Computed properties of W2Al5 (P4/mbm)

The starting structure is a guess, made by putting other elements into another crystal's structure, and relaxing or resizing it with learned potentials.

How was it computed?
r2SCAN: meta-GGA DFT (our DFT code), gave the structure
HSE06: hybrid DFT (our DFT code), at the r2SCAN geometry
PBEsol: plane-wave DFT (our DFT code), relaxed for itself

Computing times, on virtual CPUs of a shared AMD EPYC server
Method | k-points | One run
r2SCAN (our DFT code) | 3×3×11 | 29 s on 1 CPU
r2SCAN (GPAW) | 3×3×11 | not given
PBEsol (our DFT code) | 3×3×11 | 21 s on 1 CPU
MS0 (VASP) | 3×3×11 | not given
r2SCAN+D3(BJ)-ATM (our DFT code) | 3×3×11 | 23 s on 1 CPU
HSE06 (our DFT code) | 3×3×10 | 74 s on 2 CPUs
HISS (our DFT code) | 3×3×10 | 81 s on 2 CPUs
One run is the wall time to compute the 14-atom cell from scratch, at fixed geometry with those k-points, plus any analysis of its bands, orbitals and charges, which differs between methods.

HSE06 tends to make a metal's bands too wide and its moments too large, so a GGA is often nearer to measurement. The density of states is a broadened average over interpolated bands, and can be 20% or more from the value at the Fermi level itself.

Where are the atoms?
The crystal is tetragonal (P4/mbm). Its primitive cell in fractional coordinates:
a, b, c = 9.133, 9.133, 2.722 Å; α, β, γ = 90°, 90°, 90°
Al 0 0.5 0.5
Al 0.5 0 0.5
Al 0.0581 0.2004 0.5
Al 0.9419 0.7996 0.5
Al 0.7996 0.0581 0.5
Al 0.2004 0.9419 0.5
Al 0.5581 0.2996 0.5
Al 0.4419 0.7004 0.5
Al 0.2996 0.4419 0.5
Al 0.7004 0.5581 0.5
W 0.1794 0.6794 0
W 0.8206 0.3206 0
W 0.3206 0.1794 0
W 0.6794 0.8206 0

What does the calculation predict?
Property | Method and value
Formation energy (eV/atom) | r2SCAN gives −0.097, PBEsol gives −0.079
Volume per atom (Å³) | r2SCAN gives 16.22, PBEsol gives 16.10
Bulk modulus (GPa) | PBEsol gives 151
Density of states within 0.4 eV of E_F (states/eV per atom) | r2SCAN gives 0.41, HSE06 gives 0.35, PBEsol gives 0.44

It has no band gap in r2SCAN. It has none in HSE06 or HISS either. The force field EAM disagrees on the volume per atom, giving 19.04 Å³.

What is known of its stability?
At 0 K, PBEsol finds no imaginary vibration at the zone centre, though the machine-learned potential PET-OMat-S finds it unstable, with imaginary vibration at the zone centre (down to 68i cm⁻¹).